Relaxed surfaces of YSi2 (P6/mmm)

Miller indices refer to the conventional cell with roughly a = 4.1 Å, c = 4.0 Å. A slab's termination, or an adsorbate's site, needn't be the most stable one. Unless it was free, the lattice is the bulk crystal's, which may come from another functional.

A (10-11) slab with H added as an adsorbate (1 H, 12 Si and 6 Y atoms), relaxed in r2SCAN with the first 10 atoms held:
19
Lattice="2.0328 5.3306 0 -6.0985 5.3306 0 0 0 21.4683" pbc="T T F"
Si -4.066 6.061 6.337
Si 0 6.061 6.337
Y 0 2.842 6.991
Si -2.033 5.021 6.984
Y -2.033 8.173 6.991
Si -4.066 10.351 6.984
Si -2.033 3.817 9.096
Si -4.066 9.148 9.096
Y -4.066 6.01 9.484
Y 0 6.01 9.484
Si 0.005 2.868 9.901
Si -2.039 8.182 9.98
Y -2.09 3.853 12.032
Si 0.008 1.697 12.105
Y -3.995 9.204 12.069
Si -3.944 6.088 12.403
Si -0.095 6.056 12.409
Si -2.018 7.178 13.358
H -2.035 6.956 14.841

A (10-11) slab with H added as an adsorbate (1 H, 12 Si and 6 Y atoms), relaxed in r2SCAN with the first 10 atoms held:
19
Lattice="2.0328 5.3306 0 -6.0985 5.3306 0 0 0 21.4683" pbc="T T F"
Si -4.066 6.061 6.337
Si 0 6.061 6.337
Y 0 2.842 6.991
Si -2.033 5.021 6.984
Y -2.033 8.173 6.991
Si -4.066 10.351 6.984
Si -2.033 3.817 9.096
Si -4.066 9.148 9.096
Y -4.066 6.01 9.484
Y 0 6.01 9.484
Si 0.003 2.892 9.859
Si -2.044 8.227 9.878
Si -0.046 1.559 11.863
Si -2 6.918 11.891
Y -2.027 3.797 11.98
Y -4.097 9.126 11.972
Si -0.009 5.898 12.633
Si -4.087 5.933 12.729
H -4.08 6.728 14.015

A (10-11) slab (12 Si and 6 Y atoms), relaxed in r2SCAN with the first 10 atoms held:
18
Lattice="2.0328 5.3306 0 -6.0985 5.3306 0 0 0 21.4683" pbc="T T F"
Si -4.066 6.061 6.337
Si 0 6.061 6.337
Y 0 2.842 6.991
Si -2.033 5.021 6.984
Y -2.033 8.173 6.991
Si -4.066 10.351 6.984
Si -2.033 3.817 9.096
Si -4.066 9.148 9.096
Y -4.066 6.01 9.484
Y 0 6.01 9.484
Si -0.003 2.877 9.861
Si -2.036 8.209 9.862
Si -0.009 1.658 11.962
Y -2.045 3.847 11.972
Si -2.042 6.989 11.962
Y -4.079 9.179 11.972
Si -4.078 5.959 12.626
Si -0.011 5.96 12.623
